Relaxed structures from a DFT study of the aqueous cleavage of the Ge-Si bond of GeHF2-SiH3 (a cluster model of SiGe) by OH⁻; 3 further explicit waters

They can include metastable forms and fragments. Learned potentials proposed many of the starting structures.

The reactants' complex (2 F, 1 Ge, 11 H, 4 O and 1 Si atoms, charge -1, singlet), relaxed in B3LYP-D4 in a continuum of water:
19
pbc="F F F"
F -3.081 -1.221 1.445
Ge -1.543 -0.653 0.702
F -0.925 0.319 2.091
Si -2.126 0.884 -1.033
O 0.185 -0.99 -1.877
O 2.009 0.09 -0.399
O 1.167 2.104 1.058
O 2.276 -1.564 1.612
H -0.666 -1.905 0.7
H -2.635 0.113 -2.187
H -0.951 1.712 -1.368
H -3.207 1.73 -0.466
H 0.18 -0.527 -2.726
H 1.376 -1.874 1.787
H 2.856 0.228 -0.846
H 0.938 -0.55 -1.34
H 1.523 1.356 0.474
H 2.18 -0.932 0.822
H 0.444 1.681 1.549

The products' complex (2 F, 1 Ge, 11 H, 4 O and 1 Si atoms, charge -1, singlet), relaxed in B3LYP-D4 in a continuum of water:
19
pbc="F F F"
F 0.116 -2.401 -1.224
Ge -0.957 -0.945 -1.826
F -1.965 0.56 -2.294
Si 1.944 -0.353 1.791
O 0.541 0.072 -1.978
O -1.676 1.424 1.21
O 0.441 2.373 -0.389
O -1.781 -0.923 -0.203
H -1.501 -1.767 -2.994
H 1.989 1.018 2.354
H 2.764 -1.255 2.64
H 0.545 -0.841 1.772
H 1.311 -0.454 -1.708
H -1.37 1.195 2.1
H -1.731 0.559 0.732
H 2.492 -0.349 0.414
H 0.52 1.59 -0.977
H -1.401 -1.622 0.353
H -0.281 2.119 0.227

An intermediate (2 F, 1 Ge, 11 H, 4 O and 1 Si atoms, charge -1, singlet), relaxed in B3LYP-D4 in a continuum of water:
19
pbc="F F F"
F -0.368 -1.719 2.195
Ge -0.347 0.053 2.12
F 0.441 0.384 3.668
Si -0.066 2.621 -1.331
O -1.95 -0.39 -1.033
O 0.824 0.49 0.896
O 2.03 -1.467 -0.642
O -0.436 -2.715 -0.545
H -1.762 0.593 2.128
H -1.449 2.976 -1.855
H 0.343 4.001 -0.841
H 0.68 2.621 -2.655
H -1.398 -1.192 -0.887
H 0.453 1.145 0.163
H 0.482 -2.368 -0.649
H 1.688 -0.759 -0.048
H 2.72 -1.915 -0.129
H -1.322 0.357 -0.975
H -0.563 -2.716 0.419
